Relaxed structures from a DFT study of interstitial F at the coincidence interface of NiAl(110) with O-terminated α-quartz SiO2(0001)

They can include metastable forms and reference structures, such as a clean host or a free molecule. Learned potentials proposed many of the starting structures, and made any amorphous part.

A periodic cell (Al92FNi92O96Si40), relaxed in r2SCAN with the first 54 atoms held:
321
Lattice="8.5906 0 0 0 20.2483 0 -0.2055 -1.1179 22.9978" pbc="T T T"
Al 0.323 1.729 0.011
Al 5.979 9.548 0.025
Al 0.394 13.598 -0.001
Ni 4.376 11.595 0.145
Ni 4.623 15.631 0.084
Ni 7.573 15.771 0.084
Al 6.074 5.73 0.183
Ni 1.766 19.882 0.2
Ni 4.412 19.917 0.238
Ni 7.407 20.069 0.189
Ni 7.306 3.6 0.286
Ni 2.131 4.267 0.263
Ni 1.568 7.398 0.301
Ni 7.726 11.599 0.334
Ni 4.506 3.777 0.377
Ni 7.671 7.635 0.387
Ni 3.167 9.546 0.438
Ni 1.755 11.624 0.533
O 2.204 10.683 20.132
Si 1.721 12.199 20.113
Si 6.151 -0.818 20.418
Si 1.805 7.101 20.401
Si 5.924 9.851 20.381
Si 6.051 14.707 20.443
Si 1.688 17.089 20.406
Si 5.831 4.633 20.533
Si 1.35 2.234 20.606
O 5.475 0.411 21.19
O 1.165 8.38 21.202
O 6.087 8.532 21.294
O 2.344 15.921 21.348
O 1.01 3.581 21.419
O 5.422 11.062 21.354
O 6.557 13.489 21.383
O 5.229 15.69 21.448
O 6.41 18.176 21.432
O 2.326 6.003 21.451
Al 2.36 9.73 21.535
O 0.728 17.831 21.503
O 6.87 3.853 21.569
O 1.46 12.817 21.64
O 1.416 0.973 21.668
O 4.889 5.296 21.715
Al -0.101 4.444 22.546
Al 3.287 5 22.596
Al 5.874 12.322 22.563
Al 5.809 16.915 22.613
Al 5.644 0.659 22.918
Al 0.334 8.46 22.94
Al 3.006 16.685 22.894
Al 0.069 16.781 22.876
Al 2.833 0.674 22.972
Al 2.891 12.56 22.989
Ni 1.487 14.754 22.977
Ni 4.698 13.733 1.817
Ni 4.659 17.789 1.837
Ni 7.374 17.811 1.772
Ni 7.422 13.735 1.912
Al 3.173 15.745 1.937
Ni 1.735 17.767 1.906
Ni 7.423 1.648 2.008
Al 0.361 3.653 2.035
Al 0.326 15.734 1.966
Al 6.057 15.76 1.971
Al 0.268 19.82 2.049
Ni 1.719 1.559 2.064
Ni 4.566 1.606 2.077
Ni 4.494 5.67 2.063
Ni 7.556 5.652 2.065
Al 6.006 7.647 2.08
Al 3.198 7.733 2.052
Ni 7.479 9.662 2.057
Al 6.043 11.708 2.069
Ni 1.756 13.703 2.094
Al 3.122 19.812 2.125
Al 6.002 19.862 2.062
Al 6.001 3.657 2.203
Ni 1.766 5.7 2.183
Ni 4.72 9.705 2.188
Al 3.272 11.686 2.249
Al 3.116 3.59 2.251
Al 0.372 7.698 2.265
Ni 1.691 9.721 2.31
Al 0.281 11.714 2.318
Ni 1.751 15.741 3.949
Al 0.269 17.764 3.923
Al 3.181 17.77 3.945
Al 6.022 13.743 4.035
Ni 7.448 15.749 3.992
Ni 4.619 15.774 3.969
Al 6.035 17.788 3.959
Al 0.279 1.588 4.095
Al 3.138 1.576 4.139
Al 6.035 1.591 4.112
Ni 7.493 3.616 4.116
Al 0.316 5.639 4.141
Al 6.032 5.631 4.104
Ni 4.604 7.644 4.074
Ni 7.439 7.644 4.099
Al 0.289 13.745 4.097
Al 3.225 13.743 4.068
Ni 1.684 19.8 4.083
Ni 4.598 19.803 4.066
Ni 7.457 19.806 4.069
Ni 1.681 3.607 4.179
Ni 4.59 3.606 4.17
Al 3.163 5.636 4.166
Ni 1.802 7.678 4.166
Al 0.288 9.697 4.212
Al 3.214 9.69 4.197
Al 6.06 9.682 4.156
Ni 1.782 11.714 4.234
Ni 4.655 11.702 4.231
Ni 7.413 11.736 4.221
Ni 1.72 17.777 5.905
Al 0.343 15.745 6.022
Al 3.147 15.754 6.022
Al 6.021 15.759 6.039
Ni 4.574 17.799 5.997
Ni 7.478 17.757 5.981
Ni 4.605 1.607 6.145
Ni 7.486 5.641 6.135
Al 6.026 7.641 6.118
Al 0.31 7.67 6.145
Ni 1.776 13.713 6.109
Ni 7.435 13.745 6.139
Al 0.291 19.805 6.115
Al 3.134 19.821 6.083
Al 6.031 19.81 6.083
Ni 1.678 1.58 6.184
Ni 7.479 1.576 6.186
Al 0.298 3.619 6.215
Al 3.121 3.606 6.168
Al 6.068 3.596 6.179
Ni 4.612 5.599 6.152
Ni 1.71 5.655 6.179
Al 3.197 7.653 6.156
Ni 1.756 9.706 6.215
Ni 4.629 9.679 6.221
Ni 7.452 9.684 6.158
Al 0.299 11.714 6.235
Al 3.199 11.71 6.239
Ni 4.611 13.737 6.154
Al 6.047 11.732 6.258
Ni 4.484 15.787 8.034
Ni 7.569 15.775 8.003
Al 0.346 17.784 7.958
Al 3.091 17.803 7.959
Al 6.02 17.764 7.97
Al 3.148 1.577 8.11
Ni 4.54 3.593 8.143
Al 3.16 5.632 8.139
Al 6.084 5.612 8.106
Ni 1.773 7.66 8.127
Ni 7.439 7.656 8.094
Al 0.326 13.732 8.062
Ni 4.548 19.789 8.06
Ni 7.464 19.792 8.135
Al 6.04 1.524 8.166
Al 0.282 1.575 8.246
Al 0.277 5.671 8.231
Ni 4.618 7.65 8.151
Al 0.268 9.694 8.154
Al 3.198 9.67 8.203
Al 6.077 9.691 8.158
Al 3.205 13.725 8.182
Al 5.961 13.83 8.247
Ni 1.767 15.749 8.2
Ni 1.722 19.836 8.23
Ni 1.722 3.619 8.3
Ni 7.543 3.595 8.274
Ni 1.796 11.707 8.341
Ni 4.628 11.703 8.296
Ni 7.394 11.769 8.386
Ni 6.087 15.832 9.847
Ni 4.541 17.733 9.776
Ni 7.469 17.832 9.792
Ni 7.543 13.811 9.926
Ni 1.654 13.855 9.925
Ni 4.554 1.573 10.004
Ni 1.784 5.646 10.024
Ni 4.666 5.691 9.961
Ni 1.658 9.57 9.963
Ni 4.715 9.645 10.026
Ni 1.689 17.804 9.954
Ni 1.832 1.581 10.062
Al 5.959 3.584 10.077
Ni 7.377 5.558 10.148
Ni 0.278 7.585 10.062
Ni 7.471 9.597 10.068
Ni 7.383 1.638 10.164
Al 6.108 7.651 10.22
Ni 5.916 19.716 10.172
Al 0.135 -0.398 10.339
Al 0.229 15.887 10.332
Al 3.17 7.657 10.412
Al 3.276 11.579 10.425
Al 0.337 11.756 10.389
Al 3.284 15.779 10.377
Al 3.301 19.738 10.439
Al 3.245 3.661 10.496
Al 0.397 3.587 10.615
Al 6.067 11.713 10.63
F 1.856 11.782 11.593
O 4.568 12.354 11.653
O 3.217 14.581 11.726
Al 6.031 17.514 11.668
O 7.665 11.408 11.759
O 0.176 15.349 12.035
Al 5.538 0.874 12.096
Al 0.929 8.067 12.195
Al 1.38 18.359 12.178
O 0.33 -0.434 12.309
O 3.642 4.14 12.264
O 0.648 4.203 12.312
Al 5.263 5.399 12.284
O 7.07 5.603 12.3
O 2.764 7.986 12.274
O 2.925 19.211 12.535
O 7.129 1.437 12.605
Si 3.982 13.536 12.702
O 4.628 17.182 12.684
O 7.241 17.389 12.92
O 0.494 9.483 13.075
O 4.48 1.73 13.172
Si 8.353 5.207 13.179
O 4.972 6.854 13.153
Si 8.179 10.784 13.223
Si 8.222 16.194 13.261
Si 8.293 0.658 13.368
Si 4.039 18.439 13.433
Si 4.023 3.185 13.525
Si 3.824 7.858 13.528
O 5.215 14.271 13.485
O 0.624 6.632 13.688
O 1.013 17.241 13.684
O 5.251 19.531 13.721
O 3.024 12.779 13.811
O 0.805 1.698 13.919
O 0.417 11.992 13.926
O 5.301 4.199 13.95
O 4.436 9.291 13.971
O 6.832 10.413 14.012
O 7.607 15.208 14.397
O 7.659 -0.147 14.645
O 7.802 4.611 14.601
O 2.933 3.097 14.708
Si 1.803 12.207 14.745
O 2.98 7.228 14.758
Si 6.131 14.603 14.791
O 3.314 17.948 14.801
Si 5.714 9.676 14.89
Si 6.168 -0.572 15.091
Si 1.841 17.393 15.139
Si 1.731 2.108 15.174
Si 6.327 4.416 15.229
Si 1.453 6.966 15.154
O 2.078 10.781 15.491
O 6.284 8.329 15.598
O 6.287 13.208 15.582
O 1.754 15.918 15.7
O 2.217 0.709 15.819
O 0.933 8.333 15.842
O 5.457 15.702 15.782
O 6.142 18.272 15.847
O 1.538 13.303 15.903
O 5.473 0.573 15.98
O 5.85 5.719 16.033
O 5.282 10.742 16.012
O 6.234 3.098 16.125
O 1.413 5.673 16.105
O 1.164 18.49 16.092
O 0.975 2.994 16.3
Si 1.546 9.68 16.566
Si 6.056 7.181 16.708
Si 5.724 12.147 16.665
Si 1.579 14.677 16.72
Si 5.753 16.978 16.738
Si 1.706 -0.42 16.856
Si 5.676 1.832 16.962
Si 1.239 4.384 17.082
O 4.38 12.687 17.37
O 2.815 9.253 17.462
O 0.353 10.279 17.484
O 0.189 14.814 17.534
O 4.252 2.216 17.624
O 7.386 7.083 17.633
O 4.756 7.498 17.599
O 4.394 17.241 17.586
O 0.449 0.133 17.679
O 6.896 11.935 17.737
O 2.868 14.778 17.685
O 7.04 16.756 17.694
O 2.973 -0.786 17.77
O -0.117 4.653 17.933
O 2.575 4.232 18.018
O 6.749 1.444 18.081
Si 3.863 8.544 18.453
Si 8.047 11.141 18.525
Si 3.839 13.747 18.451
Si 8.133 15.916 18.53
Si 3.866 18.402 18.596
Si 3.598 3.181 18.741
Si 7.951 5.995 18.683
Si 8.035 0.765 18.761
O 0.799 16.768 19.09
O 4.821 9.606 19.198
O 0.37 12.287 19.237
O 5.114 14.418 19.159
O 5.208 19.069 19.156
O 0.654 6.569 19.427
O 0.182 1.96 19.545
O 4.845 3.889 19.505
O 3.059 7.687 19.571
O 7.34 10.206 19.641
O 2.938 13.089 19.591
O 6.745 5.648 19.696
O 7.59 -0.397 19.78
O 2.765 2.328 19.828
O 7.417 15.323 19.838
O 2.964 17.904 19.833

A slab (Al92FNi92O96Si40, net moment 1.6 μB), relaxed in r2SCAN with the first 54 atoms held:
321
Lattice="8.5906 0 0 0 20.2483 0 0 0 36.5" pbc="T T F"
Si 1.721 12.199 15.049
O 2.204 10.683 15.067
Si 1.805 7.101 15.336
Si 5.924 9.851 15.316
Si 1.688 17.089 15.341
Si 6.051 14.707 15.378
Si 6.151 19.43 15.353
Si 1.35 2.234 15.541
Si 5.831 4.633 15.468
O 5.475 0.411 16.125
O 1.165 8.38 16.137
O 6.087 8.532 16.229
O 5.422 11.062 16.289
O 6.557 13.489 16.318
O 2.344 15.921 16.283
O 1.01 3.581 16.354
O 2.326 6.003 16.386
O 5.229 15.69 16.383
O 0.728 17.831 16.438
O 6.41 18.176 16.367
O 6.87 3.853 16.504
Al 2.36 9.73 16.47
O 1.416 0.973 16.603
O 4.889 5.296 16.65
O 1.46 12.817 16.575
Al 8.49 4.444 17.481
Al 3.287 5 17.531
Al 5.874 12.322 17.498
Al 5.809 16.915 17.548
Al 3.006 16.685 17.829
Al 0.069 16.781 17.811
Al 0.117 0.612 17.944
Al 2.833 0.674 17.907
Al 5.644 0.659 17.853
Al 0.334 8.46 17.875
Al 0.188 12.48 17.932
Al 2.891 12.56 17.924
Ni 1.487 14.754 17.912
Al 5.774 8.43 17.958
Ni 4.417 14.513 18.017
Ni 7.367 14.653 18.017
Al 5.869 4.613 18.116
Ni 4.17 10.477 18.078
Ni 1.561 18.764 18.133
Ni 7.201 18.951 18.122
Ni 7.101 2.482 18.219
Ni 1.925 3.15 18.195
Ni 1.363 6.28 18.234
Ni 4.206 18.799 18.171
Ni 4.3 2.659 18.31
Ni 7.466 6.517 18.319
Ni 7.521 10.481 18.267
Ni 2.962 8.428 18.371
Ni 1.549 10.507 18.466
O 3.622 18.618 6.502
O 4.514 12.818 6.594
O 8.092 16.008 6.605
O 0.291 10.148 6.721
O 0.008 0.393 6.842
O 4.612 2.855 6.845
O 8.558 5.291 6.85
O 4.348 7.27 6.87
O 5.251 11.876 7.677
O 0.923 4.361 7.767
O 5.013 16.923 7.789
O 0.911 19.724 7.815
O 5.273 1.83 7.905
O 0.965 9.303 7.919
Si 7.526 16.324 8.05
Si 3.849 18.122 8.015
O 5.217 6.63 8.069
Si 4.05 12.869 8.143
Si 8.335 10.337 8.232
O 6.292 17.476 8.172
Si 8.287 0.368 8.429
Si 4.066 2.819 8.365
Si 8.297 5.2 8.441
Si 3.971 7.627 8.402
O 2.629 12.287 8.579
O 6.916 9.771 8.678
O 6.963 14.955 8.742
O 2.579 17.403 8.697
O 2.621 2.277 8.757
O 7.056 4.423 9.072
O 2.669 7.04 9.105
O 4.365 9.041 9.066
O 0.115 11.643 9.105
O 4.424 14.099 9.107
O 8.553 17.045 9.09
O 4.403 19.228 9.07
O 7.016 19.919 9.057
O 0.129 1.599 9.385
O 4.447 3.978 9.424
O 0.092 6.423 9.422
Si 5.734 9.573 9.749
Si 1.529 12.128 9.747
Si 5.808 14.618 9.795
Si 1.383 17.335 9.762
Si 5.695 19.638 9.929
Si 1.565 2.074 9.953
Si 5.845 4.386 10.13
Si 1.427 6.998 10.13
O 5.404 10.953 10.513
O 1.348 13.518 10.525
O 1.288 18.725 10.611
O 5.352 0.792 10.681
O 1.101 8.476 10.689
O 5.471 15.912 10.691
O 1.327 3.46 10.762
O 5.668 5.837 10.816
O 6.234 8.46 10.813
O 2.007 10.986 10.79
O 6.308 13.432 10.779
O 1.713 16.149 10.813
O 2.147 0.959 10.964
O 5.999 18.515 11.057
O 6.157 3.274 11.268
O 1.823 5.998 11.356
Si 1.655 9.666 11.636
Si 5.829 12.111 11.555
Si 1.588 14.737 11.551
Si 6.063 7.129 11.69
Si 5.788 17.074 11.746
Si 1.778 19.813 11.689
Si 5.726 1.823 11.849
Si 1.516 4.523 11.953
O 3.014 9.156 12.33
O 2.977 14.538 12.372
O 7.461 6.892 12.469
O 7.064 11.632 12.461
O 4.531 12.423 12.475
O 0.284 14.747 12.534
O 3.071 19.315 12.513
O 7.15 16.768 12.578
O 4.382 2.006 12.743
O 0.517 10.004 12.728
O 4.487 17.105 12.73
O 0.581 20.115 12.731
O 6.929 1.279 12.766
O 0.125 4.592 12.815
O 4.872 7.338 12.763
O 2.749 4.112 12.925
Si 3.886 13.627 13.338
Si 3.948 8.472 13.431
Si 8.174 15.882 13.443
Si 8.121 11.024 13.493
Si 3.876 18.368 13.533
Si 8.122 0.66 13.641
Si 8.047 5.868 13.561
Si 3.683 3.057 13.719
O 0.822 16.733 14.042
O 4.851 9.607 14.132
O 5.101 14.361 14.114
O 5.176 19.107 14.118
O 0.358 12.252 14.18
O 0.23 1.899 14.435
O 0.664 6.549 14.373
O 4.874 3.827 14.499
O 2.901 13.115 14.499
O 6.825 5.526 14.576
O 3.068 7.731 14.57
O 7.354 10.218 14.66
O 7.587 19.859 14.745
O 2.796 2.309 14.84
O 7.402 15.331 14.755
O 2.925 17.975 14.787
Ni 7.177 16.69 19.72
Ni 4.481 12.614 19.768
Ni 7.213 12.614 19.827
Ni 1.525 16.651 19.848
Ni 4.454 16.679 19.78
Ni 7.221 0.533 19.929
Al 0.12 14.621 19.903
Al 2.965 14.636 19.872
Al 5.851 14.645 19.901
Ni 1.516 0.436 19.988
Ni 4.36 0.493 19.996
Al 0.158 2.539 19.961
Ni 7.341 4.529 20.022
Ni 4.297 4.555 20.013
Al 5.811 6.529 20.037
Al 2.989 6.612 20.006
Ni 7.272 8.547 19.999
Al 5.836 10.588 19.981
Ni 1.553 12.592 20.02
Al 0.062 18.698 19.987
Al 5.801 18.743 19.992
Al 5.795 2.544 20.129
Ni 1.556 4.577 20.136
Ni 4.518 8.579 20.129
Al 2.919 18.689 20.058
Al 2.913 2.478 20.177
Al 0.158 6.571 20.216
Ni 1.48 8.595 20.247
Al 0.077 10.595 20.238
Al 3.062 10.557 20.168
Ni 1.545 14.635 21.887
Ni 7.241 14.643 21.922
Ni 4.417 14.657 21.896
Al 0.066 16.654 21.899
Al 2.978 16.654 21.905
Al 5.835 16.672 21.912
Al 0.076 0.473 22.005
Al 5.823 0.476 22.024
Ni 7.284 2.498 22.028
Ni 4.406 6.538 22.048
Al 0.079 12.638 22.013
Al 3.02 12.633 21.993
Al 5.82 12.635 21.954
Ni 1.487 18.679 22.016
Ni 4.406 18.676 21.997
Ni 7.244 18.693 22.012
Al 2.946 0.459 22.051
Ni 1.483 2.493 22.087
Ni 4.386 2.498 22.091
Al 0.107 4.527 22.111
Al 2.959 4.53 22.118
Al 5.829 4.521 22.063
Ni 7.233 6.524 22.09
Ni 1.588 6.561 22.138
Al 3 8.57 22.134
Al 5.864 8.561 22.107
Ni 1.572 10.608 22.134
Ni 4.457 10.597 22.109
Ni 7.201 10.623 22.107
Al 0.076 8.573 22.156
Al 0.104 14.642 23.948
Al 2.97 14.646 23.945
Ni 1.535 16.663 23.905
Ni 1.508 0.491 24.048
Ni 1.564 12.61 24.022
Ni 7.218 12.628 24.041
Al 5.819 14.657 23.961
Ni 4.405 16.686 23.976
Ni 7.234 16.67 23.999
Al 0.092 18.698 24.023
Al 2.948 18.701 24.008
Al 5.821 18.696 24.034
Ni 4.405 0.48 24.058
Ni 7.248 0.479 24.057
Al 0.087 2.515 24.103
Al 2.951 2.504 24.096
Al 5.838 2.495 24.094
Ni 4.408 4.505 24.108
Ni 7.259 4.533 24.138
Al 2.995 6.545 24.146
Al 5.821 6.538 24.129
Al 0.102 6.551 24.128
Ni 4.421 8.562 24.135
Al 0.094 10.602 24.096
Al 2.989 10.597 24.106
Al 5.837 10.604 24.127
Ni 4.42 12.621 24.09
Ni 1.526 4.545 24.155
Ni 1.536 8.579 24.162
Ni 7.262 8.568 24.155
Ni 7.285 14.671 25.949
Al 0.177 16.661 25.926
Al 0.095 12.629 25.99
Ni 1.546 14.62 25.97
Ni 4.353 14.684 25.952
Al 2.912 16.676 25.96
Ni 4.332 18.696 26.011
Ni 7.295 18.663 26.03
Al 5.83 0.412 26.105
Al 0.103 0.487 26.059
Al 2.948 0.484 26.051
Ni 1.532 2.511 26.11
Ni 4.397 2.489 26.119
Ni 7.253 2.504 26.117
Al 2.976 4.522 26.146
Al 5.815 4.524 26.137
Ni 7.24 6.549 26.132
Ni 1.564 6.561 26.133
Al 2.991 8.585 26.136
Al 5.822 8.586 26.143
Ni 1.528 10.596 26.1
Ni 4.409 10.612 26.092
Ni 7.266 10.611 26.107
Al 2.998 12.62 26.109
Al 5.785 16.666 26.093
Ni 1.532 18.72 26.056
Al 0.103 4.55 26.191
Ni 4.404 6.554 26.195
Al 0.103 8.548 26.187
Al 5.781 12.707 26.203
Ni 1.482 12.642 27.922
Ni 7.353 12.616 27.941
Ni 4.181 16.595 27.946
Ni 7.461 16.667 27.855
Ni 1.555 0.475 27.986
Ni 4.345 0.476 28.022
Ni 7.297 0.5 28.023
Ni 5.87 14.761 27.953
Ni 1.492 16.687 28.03
Ni 5.788 18.54 27.969
Ni 1.574 4.488 28.073
Ni 7.204 4.49 28.126
Ni 4.398 4.57 28.137
Ni 0.112 6.468 28.111
Ni 1.581 8.631 28.087
Ni 4.387 8.669 28.073
Ni 7.245 8.656 28.093
Al 0.076 14.598 28.058
Al 2.985 14.578 28.075
Al 0.072 18.774 28.103
Al 0.108 2.495 28.222
Al 2.974 2.5 28.238
Al 5.817 2.452 28.151
Al 5.904 6.651 28.218
Al 0.119 10.656 28.218
Al 2.955 10.679 28.162
Al 5.847 10.653 28.155
Al 3.019 18.689 28.166
Al 2.898 6.577 28.27
Al 5.863 16.723 29.568
Al 5.843 20.001 29.697
Al 0.118 7.997 29.789
Al 5.806 4.533 29.986
Al 0 16.682 29.951
F 5.835 4.484 31.632

A slab (Al92FNi92O96Si40, net moment 1.8 μB), relaxed in r2SCAN with the first 54 atoms held:
321
Lattice="8.5906 0 0 0 20.2483 0 0 0 36.5" pbc="T T F"
Si 1.721 12.199 15.049
O 2.204 10.683 15.067
Si 1.805 7.101 15.336
Si 5.924 9.851 15.316
Si 1.688 17.089 15.341
Si 6.051 14.707 15.378
Si 6.151 19.43 15.353
Si 1.35 2.234 15.541
Si 5.831 4.633 15.468
O 5.475 0.411 16.125
O 1.165 8.38 16.137
O 6.087 8.532 16.229
O 5.422 11.062 16.289
O 6.557 13.489 16.318
O 2.344 15.921 16.283
O 1.01 3.581 16.354
O 2.326 6.003 16.386
O 5.229 15.69 16.383
O 0.728 17.831 16.438
O 6.41 18.176 16.367
O 6.87 3.853 16.504
Al 2.36 9.73 16.47
O 1.416 0.973 16.603
O 4.889 5.296 16.65
O 1.46 12.817 16.575
Al 8.49 4.444 17.481
Al 3.287 5 17.531
Al 5.874 12.322 17.498
Al 5.809 16.915 17.548
Al 3.006 16.685 17.829
Al 0.069 16.781 17.811
Al 0.117 0.612 17.944
Al 2.833 0.674 17.907
Al 5.644 0.659 17.853
Al 0.334 8.46 17.875
Al 0.188 12.48 17.932
Al 2.891 12.56 17.924
Ni 1.487 14.754 17.912
Al 5.774 8.43 17.958
Ni 4.417 14.513 18.017
Ni 7.367 14.653 18.017
Al 5.869 4.613 18.116
Ni 4.17 10.477 18.078
Ni 1.561 18.764 18.133
Ni 7.201 18.951 18.122
Ni 7.101 2.482 18.219
Ni 1.925 3.15 18.195
Ni 1.363 6.28 18.234
Ni 4.206 18.799 18.171
Ni 4.3 2.659 18.31
Ni 7.466 6.517 18.319
Ni 7.521 10.481 18.267
Ni 2.962 8.428 18.371
Ni 1.549 10.507 18.466
O 3.619 18.618 6.503
O 4.513 12.819 6.593
O 8.093 16.005 6.605
O 0.29 10.149 6.721
O 0.008 0.393 6.843
O 4.613 2.854 6.846
O 8.555 5.292 6.849
O 4.351 7.268 6.871
O 5.25 11.877 7.676
O 0.921 4.362 7.764
O 5.014 16.924 7.787
O 0.911 19.724 7.815
O 5.272 1.829 7.907
O 0.964 9.304 7.919
Si 7.527 16.323 8.049
Si 3.849 18.122 8.016
O 5.217 6.629 8.072
Si 4.049 12.87 8.143
Si 8.335 10.338 8.232
O 6.292 17.476 8.17
Si 8.287 0.368 8.429
Si 4.067 2.819 8.366
Si 8.296 5.2 8.44
Si 3.971 7.627 8.402
O 2.628 12.288 8.579
O 6.915 9.772 8.677
O 6.962 14.955 8.742
O 2.58 17.402 8.698
O 2.62 2.279 8.757
O 7.056 4.422 9.073
O 2.667 7.042 9.102
O 4.365 9.041 9.065
O 0.114 11.644 9.105
O 4.423 14.1 9.107
O 8.554 17.044 9.089
O 4.404 19.228 9.07
O 7.016 19.919 9.058
O 0.128 1.6 9.385
O 4.447 3.979 9.425
O 0.092 6.423 9.422
Si 5.734 9.574 9.749
Si 1.528 12.128 9.747
Si 5.807 14.618 9.795
Si 1.383 17.335 9.763
Si 5.695 19.638 9.929
Si 1.565 2.074 9.953
Si 5.845 4.386 10.131
Si 1.426 6.998 10.129
O 5.403 10.953 10.513
O 1.347 13.518 10.525
O 1.287 18.725 10.61
O 5.352 0.792 10.682
O 1.101 8.476 10.689
O 5.47 15.913 10.691
O 1.327 3.46 10.762
O 5.669 5.837 10.817
O 6.234 8.46 10.812
O 2.006 10.986 10.789
O 6.307 13.432 10.779
O 1.712 16.149 10.815
O 2.147 0.959 10.963
O 5.999 18.515 11.057
O 6.157 3.274 11.269
O 1.824 5.998 11.355
Si 1.654 9.666 11.635
Si 5.829 12.111 11.555
Si 1.588 14.737 11.551
Si 6.063 7.13 11.69
Si 5.788 17.074 11.746
Si 1.777 19.813 11.689
Si 5.725 1.823 11.849
Si 1.516 4.524 11.953
O 3.013 9.156 12.33
O 2.977 14.538 12.372
O 7.461 6.894 12.469
O 7.064 11.632 12.461
O 4.531 12.422 12.475
O 0.285 14.746 12.534
O 3.07 19.315 12.512
O 7.15 16.768 12.577
O 4.381 2.006 12.743
O 0.517 10.004 12.728
O 4.487 17.105 12.73
O 0.581 20.116 12.73
O 6.929 1.279 12.767
O 0.125 4.593 12.814
O 4.872 7.339 12.763
O 2.749 4.113 12.925
Si 3.886 13.626 13.338
Si 3.948 8.473 13.431
Si 8.174 15.881 13.443
Si 8.121 11.024 13.493
Si 3.876 18.369 13.533
Si 8.121 0.66 13.641
Si 8.047 5.869 13.561
Si 3.683 3.058 13.719
O 0.822 16.733 14.042
O 4.851 9.608 14.132
O 5.102 14.36 14.114
O 5.176 19.108 14.118
O 0.358 12.252 14.18
O 0.23 1.899 14.435
O 0.664 6.548 14.374
O 4.873 3.827 14.5
O 2.901 13.115 14.5
O 6.825 5.526 14.576
O 3.068 7.731 14.569
O 7.354 10.218 14.66
O 7.588 19.859 14.744
O 2.796 2.309 14.84
O 7.402 15.331 14.755
O 2.925 17.975 14.787
Ni 7.177 16.691 19.72
Ni 4.482 12.616 19.766
Ni 7.214 12.614 19.831
Ni 1.525 16.651 19.847
Ni 4.453 16.679 19.78
Ni 7.221 0.532 19.927
Al 0.119 14.622 19.903
Al 2.966 14.636 19.872
Al 5.851 14.645 19.901
Ni 1.516 0.437 19.987
Ni 4.359 0.494 19.993
Al 0.157 2.541 19.964
Ni 7.338 4.53 20.025
Ni 4.3 4.555 20.017
Al 5.811 6.529 20.036
Al 2.99 6.612 20.005
Ni 7.273 8.548 19.994
Al 5.836 10.589 19.981
Ni 1.552 12.594 20.02
Al 0.062 18.699 19.987
Al 5.801 18.743 19.992
Al 5.796 2.545 20.131
Ni 1.558 4.578 20.138
Ni 4.517 8.581 20.125
Al 2.92 18.69 20.059
Al 2.913 2.48 20.178
Al 0.157 6.571 20.217
Ni 1.48 8.595 20.244
Al 0.077 10.597 20.238
Al 3.062 10.561 20.168
Ni 1.545 14.638 21.885
Ni 7.241 14.646 21.921
Ni 4.418 14.658 21.897
Al 0.067 16.656 21.899
Al 2.978 16.656 21.905
Al 5.835 16.674 21.912
Al 0.078 0.477 22.003
Al 2.944 0.461 22.049
Al 5.824 0.477 22.02
Ni 7.281 2.502 22.035
Ni 4.408 6.538 22.05
Al 0.08 12.639 22.018
Al 3.017 12.635 21.995
Al 5.821 12.637 21.956
Ni 1.486 18.681 22.015
Ni 4.404 18.681 22.001
Ni 7.245 18.697 22.012
Ni 1.484 2.501 22.091
Ni 4.389 2.498 22.095
Al 0.103 4.53 22.115
Al 2.966 4.531 22.123
Al 5.828 4.521 22.071
Ni 7.227 6.526 22.088
Ni 1.593 6.56 22.132
Al 3.003 8.571 22.127
Al 5.86 8.564 22.1
Ni 1.576 10.609 22.134
Ni 4.454 10.6 22.113
Ni 7.199 10.623 22.107
Al 0.077 8.573 22.151
Al 0.104 14.641 23.949
Al 2.969 14.647 23.946
Ni 1.534 16.663 23.905
Ni 1.507 0.495 24.049
Ni 4.406 0.474 24.049
Ni 7.25 0.473 24.048
Ni 1.564 12.605 24.034
Al 5.821 14.657 23.962
Ni 4.405 16.686 23.976
Ni 7.235 16.669 24
Al 0.094 18.698 24.023
Al 2.946 18.701 24.008
Al 5.822 18.694 24.032
Al 0.084 2.518 24.104
Al 2.953 2.504 24.096
Al 5.841 2.492 24.103
Ni 4.418 4.502 24.138
Al 3.004 6.545 24.141
Al 5.814 6.542 24.134
Al 0.1 6.552 24.111
Ni 1.549 8.577 24.146
Ni 4.419 8.572 24.136
Ni 7.251 8.573 24.133
Al 0.095 10.601 24.09
Al 2.988 10.6 24.109
Al 5.836 10.608 24.129
Ni 4.419 12.625 24.09
Ni 7.217 12.624 24.05
Ni 1.531 4.547 24.15
Ni 7.247 4.536 24.158
Al 0.177 16.662 25.927
Al 2.95 0.485 26.048
Al 0.095 12.631 25.996
Ni 1.547 14.621 25.972
Ni 4.352 14.685 25.953
Ni 7.285 14.672 25.953
Al 2.912 16.677 25.96
Ni 4.333 18.698 26.007
Ni 7.294 18.663 26.029
Al 5.83 0.416 26.102
Al 0.102 0.486 26.057
Ni 1.529 2.51 26.106
Ni 4.399 2.485 26.116
Ni 7.256 2.502 26.122
Al 2.971 4.523 26.149
Ni 1.569 6.563 26.098
Ni 7.24 6.556 26.108
Al 0.104 8.548 26.143
Al 2.984 8.588 26.144
Al 5.826 8.586 26.146
Ni 1.521 10.595 26.104
Ni 4.409 10.611 26.097
Ni 7.271 10.609 26.107
Al 3 12.619 26.116
Al 5.785 16.666 26.092
Ni 1.533 18.721 26.058
Al 5.821 4.53 26.191
Al 0.105 4.559 26.177
Ni 4.399 6.561 26.216
Al 5.778 12.706 26.208
Ni 1.484 12.646 27.925
Ni 7.349 12.622 27.942
Ni 4.182 16.598 27.947
Ni 7.459 16.67 27.856
Ni 1.559 0.47 27.983
Ni 4.349 0.489 28.02
Ni 7.291 0.503 28.019
Ni 5.869 14.764 27.955
Ni 1.492 16.69 28.032
Ni 5.786 18.544 27.967
Ni 1.55 4.494 28.066
Ni 0.12 6.512 28.088
Ni 1.519 8.644 28.072
Ni 4.385 8.664 28.074
Ni 7.299 8.66 28.069
Al 0.076 14.602 28.06
Al 2.985 14.582 28.077
Al 0.069 18.778 28.102
Al 0.12 2.479 28.226
Al 2.962 2.502 28.233
Al 5.819 2.471 28.163
Ni 7.281 4.502 28.157
Ni 4.351 4.595 28.166
Al 5.942 6.67 28.224
Al 5.86 10.635 28.153
Al 0.116 10.664 28.239
Al 2.945 10.665 28.162
Al 3.025 18.693 28.163
Al 2.84 6.603 28.269
Al 5.862 16.731 29.57
Al 5.841 20.004 29.696
Al 0.102 8.01 29.857
Al 5.831 4.564 29.971
Al 8.589 16.688 29.951
F 0.085 8.005 31.505
